Relaxed point defects in GaAlCu2O4 (C2/c)

Each is one defect in a periodic cell, named by the atoms that it adds and removes. Nearby atoms may have rearranged, and its site needn't be the most stable one. Unless it was free, the lattice is the bulk crystal's, which may come from another functional.

Al in place of one O atom (Al13Cu24Ga12O47, charge +1), loosely relaxed in r2SCAN:
96
Lattice="2.8558 0 -9.6427 5.923 8.7288 0.0085 5.923 -8.7288 0.0085" pbc="T T T"
O 9.543 -0.677 -9.028
O 9.583 5.112 -9.012
O 9.524 -6.526 -8.927
O 9.589 -3.69 -8.896
O 3.712 -0.868 -8.867
O 9.56 2.137 -8.937
Cu 5.621 -0.873 -8.695
Cu 11.287 -0.859 -8.566
Cu 5.44 -3.654 -8.456
Al 8.35 6.452 -8.51
Ga 8.095 -7.955 -8.402
Al 8.408 -5.087 -8.409
Cu 11.366 -3.641 -8.383
Ga 8.417 -2.172 -8.423
Al 8.398 0.718 -8.438
Cu 11.3 2.273 -8.363
Ga 8.377 3.62 -8.449
Cu 5.35 2.045 -8.254
O 13.02 -0.932 -8.072
O 7.224 -3.672 -7.913
O 7.267 -0.688 -7.865
O 7.207 2.119 -7.922
O 7.227 5.111 -7.868
O 7.137 -6.408 -7.801
Al 3.951 -0.314 -7.044
O 8.94 6.559 -6.662
O 8.927 0.681 -6.611
O 8.861 -5.157 -6.549
O 8.904 -2.129 -6.498
O 8.887 3.715 -6.52
Ga 7.535 8.07 -6.116
Al 7.581 -6.398 -5.968
Ga 7.724 -3.607 -5.987
Cu 4.773 -2.346 -5.959
Cu 10.676 -2.198 -6.001
Al 7.739 -0.694 -5.996
Cu 10.661 0.793 -6.044
Ga 7.762 2.179 -6.005
Cu 4.732 3.642 -6.034
Cu 10.646 3.689 -5.967
Al 7.698 5.112 -6.029
Cu 4.844 1.171 -5.661
O 6.553 -2.124 -5.498
O 12.433 0.872 -5.519
O 6.526 3.699 -5.53
O 6.539 6.525 -5.5
O 6.481 -5.056 -5.399
O 6.707 0.71 -5.389
O 8.164 -6.474 -4.168
O 2.244 -0.728 -4.17
O 8.193 5.182 -4.199
O 8.187 -3.688 -4.061
O 8.228 -0.707 -4.126
O 8.229 2.192 -4.054
Cu 4.061 -0.645 -3.737
Ga 7.014 -7.972 -3.584
Al 6.983 -5.076 -3.556
Cu 4.034 -3.614 -3.636
Cu 9.973 -3.62 -3.574
Ga 7.006 -2.158 -3.583
Cu 9.986 -0.746 -3.612
Al 7.063 0.723 -3.591
Cu 4.018 2.232 -3.612
Ga 7.011 3.667 -3.617
Al 7.019 6.563 -3.632
Cu 9.99 2.218 -3.535
O 5.804 -3.674 -3.091
O 11.762 -0.757 -3.122
O 5.813 -0.661 -3.07
O 5.816 2.151 -3.138
O 5.836 5.163 -3.079
O 5.832 -6.494 -3.008
O 7.469 6.519 -1.77
O 7.451 -5.138 -1.714
O 7.444 -2.128 -1.668
O 7.446 0.689 -1.75
O 1.523 0.774 -1.651
O 7.462 3.695 -1.692
Cu 3.316 -2.196 -1.254
Ga 6.265 -3.642 -1.176
Cu 9.237 -2.184 -1.196
Al 6.237 -0.706 -1.22
Cu 3.303 0.736 -1.17
Cu 9.221 0.71 -1.236
Ga 6.262 2.181 -1.214
Cu 9.234 3.63 -1.156
Cu 3.304 3.659 -1.228
Al 6.29 5.101 -1.228
Ga 6.267 7.994 -1.204
Al 6.275 -6.534 -1.143
O 5.073 -2.142 -0.716
O 5.068 0.693 -0.659
O 10.991 0.754 -0.672
O 5.079 3.698 -0.738
O 5.108 6.494 -0.692
O 5.081 -5.145 -0.611

Al in place of one O atom (Al13Cu24Ga12O47, charge +3), loosely relaxed in r2SCAN:
96
Lattice="2.8558 0 -9.6427 5.923 8.7288 0.0085 5.923 -8.7288 0.0085" pbc="T T T"
O 9.62 -6.499 -8.989
O 9.605 -0.679 -8.979
O 9.615 5.136 -8.987
O 9.611 -3.69 -8.903
O 3.704 -0.785 -8.931
O 9.611 2.132 -8.908
Ga 8.457 -8 -8.506
Cu 5.461 -3.662 -8.455
Cu 11.391 -0.69 -8.481
Cu 5.465 2.196 -8.471
Al 8.439 -5.095 -8.433
Cu 11.389 -3.618 -8.404
Ga 8.427 -2.169 -8.42
Cu 5.48 -0.758 -8.434
Al 8.418 0.714 -8.428
Cu 11.403 2.122 -8.42
Ga 8.424 3.641 -8.427
Al 8.44 6.508 -8.445
O 13.191 -0.738 -7.967
O 7.282 -6.566 -7.864
O 7.236 -3.711 -7.93
O 7.231 -0.685 -7.872
O 7.226 2.134 -7.947
O 7.235 5.154 -7.873
O 8.85 -5.171 -6.558
O 8.887 0.679 -6.581
O 8.862 6.514 -6.575
O 8.879 -2.128 -6.499
Cu 4.819 0.705 -6.493
O 8.869 3.687 -6.505
Al 7.527 -6.396 -6.067
Cu 10.672 0.726 -6.092
Ga 7.572 7.904 -6.107
Ga 7.697 -3.603 -6.017
Cu 4.72 -2.154 -6.038
Cu 10.644 -2.181 -5.971
Al 7.695 -0.7 -6.014
Ga 7.693 2.164 -6.016
Cu 4.717 3.598 -6.035
Cu 10.622 3.657 -5.957
Al 7.69 5.078 -6.025
O 12.495 0.786 -5.572
O 6.501 -2.127 -5.519
O 6.509 0.684 -5.482
O 6.498 3.687 -5.524
O 6.473 -5.102 -5.411
O 6.501 6.498 -5.439
Al 3.452 0.704 -4.716
O 8.238 -6.616 -4.241
O 8.159 -0.677 -4.165
O 8.163 5.166 -4.172
O 8.167 -3.711 -4.093
O 2.323 -0.664 -4.141
O 8.163 2.134 -4.096
Ga 6.813 -7.987 -3.595
Al 6.931 -5.035 -3.581
Cu 4.002 -3.655 -3.619
Cu 9.941 -3.61 -3.564
Ga 7.001 -2.159 -3.596
Cu 9.928 -0.743 -3.639
Al 6.974 0.718 -3.615
Cu 9.933 2.199 -3.585
Ga 7.002 3.638 -3.603
Al 6.951 6.485 -3.599
Cu 4.026 2.543 -3.376
Cu 4.033 -1.065 -3.284
O 5.802 -6.463 -3.074
O 5.779 -3.658 -3.098
O 11.728 -0.805 -3.146
O 5.811 2.149 -3.095
O 5.82 -0.691 -3.017
O 5.794 5.126 -3.041
O 7.468 -5.145 -1.776
O 7.465 0.681 -1.758
O 7.471 6.507 -1.779
O 7.471 -2.143 -1.672
O 1.537 0.779 -1.738
O 7.474 3.698 -1.682
Al 6.285 -6.522 -1.203
Ga 6.276 -3.633 -1.178
Cu 3.3 -2.237 -1.169
Cu 9.251 -2.173 -1.157
Al 6.299 -0.707 -1.173
Cu 3.326 0.731 -1.211
Cu 9.243 0.724 -1.236
Ga 6.305 2.171 -1.179
Cu 9.249 3.625 -1.158
Cu 3.305 3.682 -1.195
Al 6.28 5.092 -1.192
Ga 6.286 7.978 -1.208
O 5.086 -2.136 -0.693
O 11.038 0.776 -0.739
O 5.089 3.688 -0.704
O 5.108 -5.149 -0.632
O 5.091 0.682 -0.64
O 5.111 6.504 -0.644

Al in place of one O atom (Al13Cu24Ga12O47, charge -1), loosely relaxed in r2SCAN:
96
Lattice="2.8558 0 -9.6427 5.923 8.7288 0.0085 5.923 -8.7288 0.0085" pbc="T T T"
O 9.596 -6.396 -9.049
O 9.548 -0.672 -9.003
O 9.59 5.102 -9.022
O 9.566 -3.676 -8.898
O 3.675 -0.837 -8.941
O 9.615 2.124 -8.94
Cu 11.317 -0.796 -8.593
Cu 5.484 2.316 -8.517
Al 8.385 6.498 -8.476
Al 8.365 -5.121 -8.429
Cu 11.358 -3.668 -8.408
Cu 5.431 -3.649 -8.449
Ga 8.4 -2.17 -8.424
Cu 5.469 -0.794 -8.414
Al 8.405 0.725 -8.442
Cu 11.41 2.145 -8.432
Ga 8.429 3.635 -8.442
O 13.026 -0.969 -8.12
O 7.258 2.143 -7.955
O 7.213 -3.666 -7.924
O 7.239 -0.68 -7.862
Ga 3.26 0.785 -7.881
O 7.215 5.077 -7.889
O 7.212 -6.452 -7.8
O 8.92 6.38 -6.676
O 8.847 -5.135 -6.552
O 8.889 0.682 -6.62
O 8.901 -2.118 -6.503
O 8.885 3.679 -6.506
Cu 5.007 1.009 -6.384
Ga 13.299 -0.595 -6.349
Cu 4.766 -2.221 -6.111
Cu 4.727 3.6 -6.056
Al 7.513 -6.412 -6.013
Ga 7.719 -3.608 -6.006
Cu 10.673 -2.192 -5.97
Al 7.725 -0.694 -6.005
Cu 10.587 0.819 -6.004
Ga 7.741 2.191 -6.009
Cu 10.639 3.715 -5.96
Al 7.708 5.13 -6.041
O 6.545 -2.113 -5.524
O 12.32 0.895 -5.476
O 6.52 3.707 -5.535
O 6.544 6.563 -5.477
O 6.472 -5.031 -5.409
O 6.658 0.713 -5.429
Al 3.511 -0.259 -5.176
O 8.137 -6.502 -4.222
O 8.169 5.172 -4.178
O 8.175 -3.677 -4.077
O 8.196 -0.687 -4.143
O 8.196 2.173 -4.068
O 2.287 -0.761 -3.863
Cu 4.053 2.046 -3.819
Ga 6.954 -7.972 -3.569
Al 6.983 -5.074 -3.577
Cu 4.018 -3.604 -3.629
Cu 9.956 -3.62 -3.585
Ga 6.993 -2.159 -3.592
Cu 9.957 -0.727 -3.612
Al 7.015 0.725 -3.598
Cu 9.961 2.224 -3.557
Ga 6.983 3.661 -3.622
Al 6.996 6.557 -3.599
O 5.812 -6.451 -3.053
O 5.796 -3.654 -3.104
O 11.732 -0.773 -3.124
O 5.808 2.13 -3.143
O 5.81 5.151 -3.08
Cu 4.001 -0.858 -2.956
O 5.877 -0.682 -2.989
O 7.439 -5.124 -1.753
O 7.456 -2.147 -1.65
O 7.46 0.707 -1.736
O 1.523 0.813 -1.669
O 7.44 3.695 -1.703
O 7.424 6.496 -1.727
Al 6.205 -6.544 -1.177
Ga 6.26 -3.645 -1.179
Cu 9.235 -2.214 -1.174
Al 6.3 -0.705 -1.182
Cu 9.232 0.76 -1.21
Ga 6.259 2.181 -1.216
Cu 3.286 3.647 -1.207
Cu 9.21 3.654 -1.173
Al 6.261 5.105 -1.221
Ga 6.194 8.04 -1.16
Cu 3.243 -2.251 -1.09
Cu 3.285 0.785 -1.123
O 10.993 0.799 -0.817
O 5.065 -2.131 -0.703
O 5.078 3.678 -0.735
O 5.085 6.459 -0.684
O 5.05 -5.106 -0.64
O 5.075 0.692 -0.646

Al in place of one O atom (Al13Cu24Ga12O47, charge -3), loosely relaxed in r2SCAN:
96
Lattice="2.8558 0 -9.6427 5.923 8.7288 0.0085 5.923 -8.7288 0.0085" pbc="T T T"
O 9.575 -6.383 -9.04
O 3.663 -0.914 -8.994
O 9.613 -0.68 -9.002
O 9.556 5.091 -9.002
O 9.554 -3.668 -8.908
O 9.615 2.121 -8.931
Cu 5.523 -1.043 -8.601
Cu 5.511 2.466 -8.647
Cu 5.417 -3.639 -8.501
Al 8.335 -5.111 -8.397
Cu 11.341 -3.663 -8.424
Ga 8.425 -2.169 -8.417
Cu 11.394 -0.748 -8.447
Al 8.452 0.706 -8.43
Cu 11.402 2.163 -8.403
Ga 8.415 3.632 -8.425
Al 8.345 6.505 -8.409
O 7.181 -3.621 -7.952
O 7.269 2.108 -7.951
O 13.108 -0.9 -7.891
O 7.283 -0.678 -7.872
Ga 3.334 0.735 -7.909
O 7.176 5.049 -7.883
O 7.184 -6.418 -7.793
Cu 5.536 0.729 -7.04
O 8.795 -5.028 -6.564
O 8.947 0.675 -6.598
O 8.853 6.332 -6.62
O 8.915 -2.116 -6.495
O 8.879 3.657 -6.503
Ga 7.812 8.011 -6.063
Al 7.615 -6.445 -6.009
Ga 7.659 -3.609 -6.005
Cu 10.691 -2.13 -5.992
Cu 4.665 -1.545 -6.023
Al 7.777 -0.722 -5.974
Cu 10.704 0.724 -6.046
Ga 7.765 2.183 -5.97
Cu 4.687 2.992 -6.017
Cu 10.632 3.628 -5.966
Al 7.654 5.094 -6.016
O 6.544 -2.1 -5.52
Al 3.948 0.711 -5.537
O 12.451 0.807 -5.489
O 6.516 3.66 -5.523
O 6.446 -5.074 -5.405
O 6.718 0.684 -5.422
O 6.513 6.498 -5.433
O 8.045 -6.429 -4.073
O 8.12 -3.673 -4.053
O 8.184 -0.7 -4.102
O 8.12 5.13 -4.142
O 8.177 2.156 -4.026
O 2.145 -0.816 -3.945
Ga 6.959 -7.992 -3.57
Al 6.91 -5.074 -3.567
Cu 3.957 -3.6 -3.596
Ga 6.943 -2.162 -3.607
Cu 9.923 -0.746 -3.563
Al 6.996 0.716 -3.583
Cu 3.977 2.236 -3.585
Ga 6.938 3.645 -3.614
Al 6.93 6.531 -3.587
Cu 9.894 -3.67 -3.535
Cu 3.993 -0.757 -3.529
Cu 9.925 2.208 -3.504
O 5.739 -3.654 -3.099
O 11.673 -0.785 -3.077
O 5.809 2.129 -3.072
O 5.756 -6.475 -3.012
O 5.816 -0.673 -3.007
O 5.753 5.124 -3.044
O 7.385 -5.111 -1.733
O 7.418 -2.145 -1.665
O 7.45 0.675 -1.728
O 1.502 0.791 -1.655
O 7.419 3.701 -1.678
O 7.384 6.476 -1.735
Cu 3.268 3.611 -1.265
Al 6.181 -6.551 -1.159
Ga 6.22 -3.639 -1.177
Cu 3.261 -2.159 -1.245
Al 6.263 -0.713 -1.188
Cu 3.292 0.728 -1.168
Cu 9.218 0.729 -1.177
Ga 6.266 2.171 -1.192
Cu 9.189 3.671 -1.16
Al 6.226 5.1 -1.191
Ga 6.16 8.018 -1.154
Cu 9.186 -2.217 -1.146
O 10.977 0.788 -0.771
O 5.058 -2.11 -0.703
O 5.055 3.657 -0.714
O 5.024 -5.099 -0.626
O 5.082 0.675 -0.626
O 5.024 6.44 -0.636

Al in place of one O atom (Al13Cu24Ga12O47, charge +2, atomic moments summing to 0.7 μB), loosely relaxed in r2SCAN:
96
Lattice="2.8558 0 -9.6427 5.923 8.7288 0.0085 5.923 -8.7288 0.0085" pbc="T T T"
O 9.572 -0.67 -9.01
O 9.588 5.14 -9
O 9.552 -6.524 -8.942
O 9.593 -3.689 -8.898
O 9.583 2.141 -8.923
O 3.696 -0.819 -8.843
Cu 5.637 -0.808 -8.756
Cu 11.331 -0.774 -8.517
Al 8.333 6.462 -8.512
Ga 8.237 -7.947 -8.444
Al 8.412 -5.086 -8.414
Cu 5.446 -3.643 -8.45
Cu 11.367 -3.627 -8.384
Ga 8.427 -2.167 -8.422
Al 8.412 0.723 -8.432
Cu 5.402 2.137 -8.368
Cu 11.341 2.209 -8.37
Ga 8.399 3.63 -8.442
O 13.095 -0.839 -8.003
O 7.229 -3.681 -7.912
O 7.262 -0.681 -7.874
O 7.214 2.136 -7.932
O 7.226 5.136 -7.859
O 7.193 -6.47 -7.805
Al 4.039 -0.575 -6.997
O 8.866 -5.161 -6.552
O 8.895 0.691 -6.591
O 8.96 6.558 -6.648
O 8.897 -2.117 -6.499
O 8.878 3.714 -6.513
Ga 7.54 8.058 -6.054
Al 7.578 -6.399 -5.972
Ga 7.733 -3.604 -5.988
Cu 10.67 -2.174 -5.998
Al 7.702 -0.687 -6.005
Cu 10.648 0.773 -6.044
Ga 7.725 2.179 -6.008
Cu 10.637 3.633 -5.96
Cu 4.721 3.664 -6.03
Al 7.677 5.096 -6.021
Cu 4.785 -2.529 -5.891
Cu 4.74 1.162 -5.759
O 6.552 -2.134 -5.495
O 12.438 0.86 -5.535
O 6.507 3.702 -5.529
O 6.537 6.518 -5.495
O 6.479 -5.062 -5.411
O 6.594 0.719 -5.419
O 8.166 -6.483 -4.179
O 2.245 -0.736 -4.151
O 8.186 5.174 -4.194
O 8.187 -3.687 -4.064
O 8.192 -0.677 -4.149
O 8.198 2.176 -4.074
Cu 4.048 -0.677 -3.679
Ga 7.003 -7.966 -3.587
Al 6.981 -5.071 -3.563
Cu 4.023 -3.635 -3.618
Cu 9.967 -3.616 -3.564
Ga 7.006 -2.153 -3.582
Cu 9.963 -0.712 -3.641
Al 7.018 0.729 -3.599
Cu 4.014 2.235 -3.62
Cu 9.967 2.199 -3.551
Ga 7 3.659 -3.609
Al 7.008 6.554 -3.622
O 5.799 -3.672 -3.094
O 11.746 -0.756 -3.142
O 5.803 -0.662 -3.059
O 5.799 2.155 -3.126
O 5.83 5.163 -3.067
O 5.821 -6.489 -3.026
O 7.443 0.693 -1.755
O 7.462 6.527 -1.76
O 7.454 -5.138 -1.724
O 7.445 -2.123 -1.669
O 1.526 0.774 -1.662
O 7.465 3.7 -1.688
Cu 3.316 -2.192 -1.252
Al 6.274 -6.524 -1.17
Ga 6.267 -3.637 -1.178
Cu 9.231 -2.166 -1.191
Al 6.25 -0.702 -1.207
Cu 3.312 0.748 -1.181
Cu 9.218 0.719 -1.232
Ga 6.269 2.184 -1.203
Cu 9.238 3.629 -1.157
Cu 3.306 3.658 -1.217
Al 6.289 5.103 -1.219
Ga 6.249 8 -1.238
O 5.075 -2.135 -0.707
O 11.002 0.76 -0.692
O 5.085 3.705 -0.721
O 5.101 6.514 -0.68
O 5.086 -5.146 -0.612
O 5.075 0.696 -0.647

Al in place of one O atom (Al13Cu24Ga12O47, charge -2, atomic moments summing to 0.7 μB), loosely relaxed in r2SCAN:
96
Lattice="2.8558 0 -9.6427 5.923 8.7288 0.0085 5.923 -8.7288 0.0085" pbc="T T T"
O 9.58 -6.383 -9.042
O 3.671 -0.907 -8.984
O 9.6 -0.681 -8.991
O 9.563 5.103 -8.986
O 9.557 -3.673 -8.893
O 9.611 2.125 -8.921
Cu 5.523 2.536 -8.704
Cu 5.52 -1.042 -8.594
Cu 11.387 -0.745 -8.46
Al 8.339 -5.126 -8.404
Cu 5.417 -3.653 -8.445
Cu 11.345 -3.627 -8.398
Ga 8.42 -2.173 -8.412
Al 8.444 0.711 -8.429
Cu 11.407 2.145 -8.409
Ga 8.419 3.64 -8.422
Al 8.344 6.521 -8.417
O 7.198 -3.65 -7.923
O 13.106 -0.88 -7.905
O 7.261 -0.681 -7.861
Ga 3.302 0.738 -7.943
O 7.255 2.12 -7.946
O 7.191 5.079 -7.867
O 7.201 -6.455 -7.795
Cu 5.551 0.823 -7.127
O 8.921 0.677 -6.593
O 8.864 6.398 -6.599
O 8.814 -5.109 -6.548
O 8.901 -2.128 -6.484
O 8.869 3.68 -6.496
Ga 7.745 8.048 -6.068
Al 7.56 -6.455 -6
Ga 7.685 -3.625 -5.995
Cu 10.682 -2.151 -5.984
Cu 4.703 -1.949 -6.025
Al 7.759 -0.716 -5.971
Cu 10.67 0.73 -6.028
Ga 7.764 2.183 -5.963
Cu 4.7 3.212 -6.02
Cu 10.625 3.693 -5.966
Al 7.658 5.108 -6.009
Al 4.03 0.635 -5.561
O 6.534 -2.102 -5.516
O 12.418 0.811 -5.482
O 6.514 3.656 -5.518
O 6.447 -5.065 -5.413
O 6.67 0.683 -5.431
O 6.513 6.507 -5.442
O 8.055 -6.439 -4.112
O 8.129 -3.674 -4.061
O 8.174 -0.699 -4.108
O 8.124 5.132 -4.148
O 2.149 -0.814 -3.966
O 8.173 2.15 -4.031
Ga 6.962 -7.995 -3.563
Al 6.919 -5.078 -3.568
Cu 3.968 -3.598 -3.609
Ga 6.952 -2.166 -3.59
Cu 9.918 -0.742 -3.565
Al 6.984 0.715 -3.585
Cu 3.981 2.195 -3.635
Ga 6.946 3.646 -3.602
Al 6.931 6.532 -3.586
Cu 9.904 -3.664 -3.54
Cu 3.984 -0.762 -3.509
Cu 9.929 2.2 -3.517
O 5.749 -3.657 -3.097
O 11.674 -0.784 -3.08
O 5.8 2.133 -3.081
O 5.764 -6.476 -3.02
O 5.809 -0.682 -3.004
O 5.76 5.127 -3.042
O 7.398 -5.112 -1.739
O 7.422 -2.145 -1.657
O 7.444 0.676 -1.728
O 1.506 0.792 -1.657
O 7.423 3.7 -1.673
O 7.393 6.483 -1.733
Cu 3.282 3.639 -1.279
Al 6.183 -6.55 -1.165
Ga 6.227 -3.642 -1.17
Cu 3.265 -2.168 -1.241
Al 6.26 -0.715 -1.181
Cu 3.291 0.732 -1.163
Cu 9.219 0.731 -1.178
Ga 6.263 2.173 -1.189
Cu 9.19 3.666 -1.151
Al 6.236 5.104 -1.186
Ga 6.162 8.018 -1.158
Cu 9.192 -2.213 -1.141
O 10.982 0.788 -0.762
O 5.054 -2.117 -0.692
O 5.059 3.665 -0.708
O 5.027 -5.101 -0.625
O 5.077 0.677 -0.621
O 5.033 6.447 -0.635

Al in place of one Cu atom (Al13Cu23Ga12O48, charge +2), relaxed in r2SCAN:
96
Lattice="2.8558 0 -9.6427 5.923 8.7288 0.0085 5.923 -8.7288 0.0085" pbc="T T T"
O 9.614 -6.515 -8.981
O 9.596 -0.681 -8.974
O 9.611 5.145 -8.99
O 9.612 -3.694 -8.917
O 3.69 -0.765 -8.915
O 9.598 2.131 -8.901
Ga 8.397 -7.996 -8.468
Cu 5.463 -3.666 -8.468
Al 8.427 -5.11 -8.437
Cu 11.391 -3.611 -8.414
Ga 8.424 -2.182 -8.433
Cu 5.451 -0.706 -8.373
Cu 11.379 -0.716 -8.44
Al 8.42 0.711 -8.425
Cu 5.447 2.16 -8.42
Cu 11.388 2.169 -8.391
Ga 8.425 3.655 -8.435
Al 8.427 6.532 -8.435
O 7.257 -6.521 -7.862
O 7.241 -3.699 -7.939
O 13.171 -0.763 -7.924
O 7.224 -0.678 -7.858
O 7.225 2.129 -7.925
O 7.241 5.146 -7.87
O 8.905 -5.155 -6.577
O 8.873 0.675 -6.558
O 8.895 6.514 -6.575
O 8.89 -2.141 -6.506
O 3.061 0.774 -6.487
O 8.901 3.7 -6.51
Cu 4.751 3.599 -6.056
Al 7.692 -6.519 -6.021
Ga 7.707 -3.648 -6.02
Cu 4.736 -2.153 -6.041
Cu 10.669 -2.187 -5.991
Al 7.725 -0.733 -6.02
Cu 10.671 0.719 -6.038
Al 4.749 0.773 -5.99
Ga 7.759 2.192 -6.016
Cu 10.68 3.632 -5.998
Al 7.708 5.104 -6.022
Ga 7.672 7.968 -6.019
O 6.53 -5.137 -5.463
O 6.511 -2.121 -5.535
O 6.433 0.68 -5.483
O 12.473 0.774 -5.544
O 6.521 3.665 -5.539
O 6.519 6.483 -5.46
O 8.191 -6.503 -4.18
O 8.156 -0.661 -4.18
O 8.174 5.131 -4.174
O 8.178 -3.68 -4.101
O 2.267 -0.776 -4.118
O 8.165 2.114 -4.106
Cu 4.037 2.171 -3.673
Ga 6.991 -7.994 -3.611
Al 6.993 -5.099 -3.609
Cu 4.023 -3.663 -3.632
Cu 9.953 -3.611 -3.574
Ga 6.991 -2.174 -3.603
Cu 4.041 -0.714 -3.618
Cu 9.949 -0.713 -3.642
Al 7.005 0.712 -3.578
Cu 9.96 2.171 -3.591
Ga 6.992 3.645 -3.604
Al 6.991 6.523 -3.607
O 5.821 -6.5 -3.066
O 5.805 -3.685 -3.125
O 11.738 -0.779 -3.129
O 5.799 -0.671 -3.057
O 5.797 2.122 -3.133
O 5.807 5.133 -3.052
O 7.469 -5.141 -1.762
O 7.468 6.497 -1.761
O 7.461 -2.125 -1.687
O 7.453 0.679 -1.746
O 1.553 0.774 -1.698
O 7.461 3.676 -1.688
Al 6.286 -6.534 -1.212
Ga 6.28 -3.647 -1.2
Cu 3.315 -2.204 -1.225
Cu 9.246 -2.164 -1.17
Al 6.275 -0.716 -1.185
Cu 3.322 0.721 -1.178
Cu 9.237 0.724 -1.221
Ga 6.277 2.173 -1.185
Cu 9.246 3.615 -1.174
Cu 3.314 3.656 -1.23
Al 6.28 5.104 -1.199
Ga 6.284 7.988 -1.212
O 5.089 -2.135 -0.709
O 11.024 0.775 -0.721
O 5.09 3.686 -0.711
O 5.105 -5.151 -0.64
O 5.087 0.68 -0.634
O 5.103 6.506 -0.638

Cu in place of one Al atom (Al23Cu49Ga24O96, charge -1, atomic moments summing to 1 μB), relaxed in r2SCAN:
192
Lattice="-11.8461 5.8192 -0.0171 -8.7788 -2.9096 9.6342 8.9903 5.8192 9.6598" pbc="T T T"
O -5.115 2.136 0.705
O -11.027 5.006 0.698
Ga -0.354 0.743 1.205
Cu -3.344 2.12 1.247
Ga -6.292 3.65 1.196
Cu -9.247 5.086 1.215
O -1.62 2.071 1.83
O -7.468 5.144 1.757
O -5.812 0.684 3.043
O -11.732 3.576 3.045
O -5.817 3.689 3.116
O 0.117 0.758 3.151
Cu -4.036 0.719 3.597
Ga -6.994 2.174 3.609
Al -1.089 2.187 3.609
Cu -9.958 3.635 3.58
Cu -4.036 3.637 3.638
Ga -12.914 5.078 3.6
Al -6.995 5.11 3.606
Cu -9.952 6.546 3.636
O -2.261 0.752 4.139
O -8.177 3.691 4.091
O -2.271 3.586 4.188
O -8.173 6.504 4.165
O -6.52 -0.678 5.45
O -6.521 2.136 5.525
O -12.443 2.226 5.458
O -0.616 2.223 5.479
O -12.446 5.032 5.534
O -0.613 5.047 5.545
O -6.527 5.147 5.453
O -6.527 7.958 5.532
Cu -4.748 -0.73 5.998
Al -7.702 0.714 6.022
Ga -1.785 0.733 6.036
Cu -10.664 2.181 5.998
Cu -4.743 2.184 6.05
Cu 1.165 2.181 5.999
Al -13.627 3.621 6.013
Al -1.79 3.622 6.023
Ga -7.71 3.652 6.017
Ga 4.129 3.651 6.029
Cu -10.666 5.093 6.04
Cu -4.753 5.091 5.996
Cu 1.172 5.095 6.046
Al -7.709 6.536 6.016
Ga -1.785 6.56 6.028
Cu -4.744 8.003 6.047
O -8.879 2.138 6.501
O -14.814 5.034 6.507
O -2.974 5.042 6.519
O -8.896 7.959 6.497
O -2.971 2.229 6.596
O 2.951 5.145 6.589
O -8.891 5.153 6.569
O -2.97 8.051 6.588
O -7.232 -2.159 7.901
O -7.221 0.676 7.857
O -13.158 0.778 7.943
O -13.164 3.586 7.865
O -1.317 3.59 7.881
O -7.234 3.712 7.917
O -7.238 6.513 7.863
O -1.317 0.777 7.958
O 4.603 3.694 7.954
O -1.319 6.598 7.955
Al -8.402 -0.725 8.435
Cu -5.456 0.727 8.408
Al -14.347 2.198 8.42
Ga -8.408 2.174 8.449
Al -2.498 2.199 8.438
Cu -17.304 3.63 8.428
Cu -11.384 3.643 8.396
Cu 0.46 3.64 8.411
Ga -14.342 5.081 8.424
Al -8.422 5.116 8.426
Ga -2.499 5.08 8.435
Al 3.421 5.111 8.441
Cu -5.464 6.547 8.407
Cu -11.38 6.555 8.449
Ga -8.423 7.997 8.424
Al -2.504 8.016 8.436
Cu -11.365 0.728 8.453
Cu -5.457 3.648 8.453
Cu 0.464 6.551 8.464
Cu -5.461 9.457 8.456
O -9.581 0.673 8.915
O -3.676 0.78 8.93
O -9.606 3.713 8.896
O 2.24 3.695 8.928
O -3.683 6.592 8.924
O -15.528 3.592 8.979
O -3.68 3.59 9.001
O -9.605 6.519 8.982
O 2.24 6.5 9.001
O -3.687 9.395 8.994
O -7.862 -0.855 10.205
O -13.897 2.229 10.267
O -2.025 2.234 10.289
O -7.877 2.295 10.301
O -13.87 5.041 10.346
O 3.892 5.147 10.293
O -7.955 5.18 10.273
O -7.951 7.97 10.349
O -2.035 8.037 10.288
O -2.028 5.042 10.363
Cu -6.144 -0.793 10.793
Cu -9.136 0.707 10.841
Cu -0.249 2.185 10.825
Cu -12.136 2.254 10.834
Al -15.059 3.624 10.832
Ga -9.139 3.66 10.84
Cu -6.181 5.099 10.816
Cu 5.673 5.086 10.837
Al -9.131 6.547 10.837
Ga -3.215 6.553 10.849
Cu -0.26 7.998 10.828
Al -3.215 9.432 10.849
Ga -3.204 0.74 10.851
Cu -6.143 2.251 10.851
Al -3.207 3.623 10.85
Ga 2.712 3.658 10.854
Cu -12.085 5.101 10.863
Cu -0.248 5.095 10.877
Al 2.706 6.536 10.854
Cu -6.17 8.005 10.869
O -16.223 5.046 11.324
O -4.395 5.04 11.338
O -10.314 7.968 11.324
O 1.521 7.951 11.344
O -4.392 10.829 11.34
O -4.377 2.232 11.413
O -10.407 2.313 11.389
O 1.528 5.145 11.415
O -10.311 5.185 11.405
O -4.394 8.037 11.412
O -14.589 3.589 12.684
O -2.741 3.592 12.703
O -8.657 6.517 12.694
O -8.69 0.677 12.766
O -2.74 0.782 12.778
O -8.662 3.715 12.783
O 3.183 3.696 12.778
O -2.741 6.594 12.776
Cu -6.906 0.727 13.228
Ga -9.865 2.178 13.231
Cu -12.811 3.646 13.229
Cu -0.965 3.639 13.238
Ga -15.769 5.084 13.243
Cu -6.884 6.553 13.233
Ga -9.843 7.994 13.248
Al -3.925 2.198 13.26
Cu -6.885 3.649 13.283
Al -9.844 5.117 13.252
Ga -3.922 5.082 13.263
Al 2 5.113 13.267
Cu -0.96 6.55 13.293
Cu -12.803 6.551 13.272
Al -3.922 8.015 13.265
Cu -6.881 9.462 13.281
O -5.113 0.781 13.737
O 0.818 3.689 13.743
O -5.105 3.592 13.818
O -11.036 3.715 13.765
O -11.029 6.509 13.811
O 0.816 6.5 13.824
O -5.103 6.595 13.751
O -5.108 9.399 13.824
O -3.463 2.231 15.111
O -9.378 5.151 15.111
O -3.453 5.041 15.188
O -9.377 7.951 15.168
Cu -1.685 2.175 15.647
Cu -7.603 5.096 15.641
Al -4.641 3.624 15.669
Ga 1.281 3.644 15.667
Cu -1.668 5.092 15.705
Al -10.563 6.533 15.661
Ga -4.633 6.558 15.677
Cu -7.597 8.004 15.689
O -11.751 7.942 16.136
O -5.82 5.044 16.155
O 0.112 5.133 16.224
O -5.819 8.046 16.229
O -4.177 3.59 17.519
O -10.097 6.493 17.512
Cu -8.323 6.547 18.049
Cu -2.397 3.631 18.051
Ga -5.354 5.084 18.079
Ga -11.28 7.988 18.071
O -0.621 3.666 18.553
O -6.541 6.597 18.562
